Relaxed crystal structures

EuPdH3 (Pm-3m), relaxed in PBE:
{"group": "Pm-3m", "cell": {"a": 3.806}, "sites": [["Eu", "1a", 0, 0, 0], ["Pd", "1b", 0.5, 0.5, 0.5], ["H", "3c", 0, 0.5, 0.5]]}

EuVO3 (Pm-3m), relaxed in PBE:
{"group": "Pm-3m", "cell": {"a": 3.852}, "sites": [["Eu", "1a", 0, 0, 0], ["V", "1b", 0.5, 0.5, 0.5], ["O", "3c", 0, 0.5, 0.5]]}

EuMoO3 (Pm-3m), relaxed in PBE:
{"group": "Pm-3m", "cell": {"a": 3.991}, "sites": [["Eu", "1a", 0, 0, 0], ["Mo", "1b", 0.5, 0.5, 0.5], ["O", "3c", 0, 0.5, 0.5]]}

EuSiO3 (Pm-3m), relaxed in PBE:
{"group": "Pm-3m", "cell": {"a": 3.723}, "sites": [["Eu", "1a", 0, 0, 0], ["Si", "1b", 0.5, 0.5, 0.5], ["O", "3c", 0, 0.5, 0.5]]}

SrSiO3 (Pm-3m), no spin, relaxed in PBE:
{"group": "Pm-3m", "cell": {"a": 3.691}, "sites": [["Sr", "1a", 0, 0, 0], ["Si", "1b", 0.5, 0.5, 0.5], ["O", "3c", 0, 0.5, 0.5]]}

EuCrO3 (Pm-3m), relaxed in PBE:
{"group": "Pm-3m", "cell": {"a": 3.83}, "sites": [["Eu", "1a", 0, 0, 0], ["Cr", "1b", 0.5, 0.5, 0.5], ["O", "3c", 0, 0.5, 0.5]]}

EuMoN3 (Pm-3m), relaxed in PBE:
{"group": "Pm-3m", "cell": {"a": 3.982}, "sites": [["Eu", "1a", 0, 0, 0], ["Mo", "1b", 0.5, 0.5, 0.5], ["N", "3c", 0, 0.5, 0.5]]}

EuNbO3 (Pm-3m), relaxed in PBE:
{"group": "Pm-3m", "cell": {"a": 4.055}, "sites": [["Eu", "1a", 0, 0, 0], ["Nb", "1b", 0.5, 0.5, 0.5], ["O", "3c", 0, 0.5, 0.5]]}

EuCoO3 (Pm-3m), relaxed in PBE:
{"group": "Pm-3m", "cell": {"a": 3.793}, "sites": [["Eu", "1a", 0, 0, 0], ["Co", "1b", 0.5, 0.5, 0.5], ["O", "3c", 0, 0.5, 0.5]]}

EuCrN3 (Pm-3m), relaxed in PBE:
{"group": "Pm-3m", "cell": {"a": 3.791}, "sites": [["Eu", "1a", 0, 0, 0], ["Cr", "1b", 0.5, 0.5, 0.5], ["N", "3c", 0, 0.5, 0.5]]}
